Relaxed point defects in VWNiPt3 (Pmm2)

Each is one defect in a periodic cell, named by the atoms that it adds and removes. Nearby atoms may have rearranged, and its site needn't be the most stable one. Unless it was free, the lattice is the bulk crystal's, which may come from another functional.

One Ni vacancy (Ni11Pt36V12W12), relaxed in r2SCAN:
71
Lattice="-5.4618 -3.7836 -8.2267 -5.4618 3.7836 8.2267 2.7309 7.5671 -8.2267" pbc="T T T"
W -4.103 1.89 -12.447
Pt -2.732 3.784 -11.176
Pt -5.451 3.783 -11.108
Pt -4.095 1.9 -9.527
Pt -6.825 5.668 -9.523
Pt -4.092 5.667 -9.529
Pt -1.37 5.667 -9.529
V -5.463 -0.005 -8.183
V -2.733 -0.003 -8.189
V -5.466 3.79 -8.184
V -2.732 3.782 -8.183
V 0.004 3.791 -8.183
V -5.466 7.566 -8.189
V -2.732 7.565 -8.198
V 0.003 7.565 -8.189
Pt -4.108 -1.939 -6.782
Pt -6.828 1.892 -6.799
Pt -4.098 1.89 -6.799
Pt -1.365 1.89 -6.798
Pt -6.84 5.725 -6.778
Pt -4.098 5.674 -6.798
Pt -1.365 5.673 -6.798
Pt 1.377 5.725 -6.778
Ni -5.463 -0.012 -5.511
Ni -2.73 0 -5.5
Ni -8.193 3.794 -5.509
Ni -5.461 3.786 -5.499
Ni -2.731 3.78 -5.498
Ni -0.001 3.783 -5.499
Ni -5.435 7.569 -5.498
Ni -2.731 7.569 -5.496
Ni -0.027 7.569 -5.499
W -6.836 -1.89 -4.223
W -4.089 -1.89 -4.223
W -6.827 1.893 -4.217
W -4.099 1.89 -4.213
W -1.366 1.89 -4.21
W -6.82 5.674 -4.22
W -4.086 5.677 -4.211
W -1.377 5.676 -4.211
Pt -8.186 -0.009 -2.874
Pt -5.463 -0.007 -2.877
Pt -2.739 -0.01 -2.873
Pt -8.192 3.791 -2.875
Pt -5.469 3.794 -2.871
Pt -2.732 3.779 -2.866
Pt 0.007 3.794 -2.873
Pt -5.473 7.568 -2.881
Pt -2.73 7.568 -2.863
Pt -9.554 1.897 -1.3
Pt -6.828 1.889 -1.304
Pt -4.1 1.89 -1.305
Pt -1.365 1.897 -1.302
Pt -6.832 5.687 -1.3
Pt -4.095 5.681 -1.299
Pt -1.364 5.678 -1.298
Pt -4.098 9.451 -1.296
V -5.461 3.788 0.025
V -2.729 3.778 0.038
V -2.73 7.576 0.044
Pt -1.354 1.843 1.444
Pt -6.828 1.898 1.426
Pt -4.097 1.897 1.425
Pt -4.095 5.675 1.428
Ni -5.46 3.786 2.737
Ni -2.732 3.782 2.726
W -6.816 1.893 4.014
W -4.106 1.893 4.014
W -4.093 5.676 4.013
Pt -5.461 3.789 5.378
V -5.461 3.784 8.221
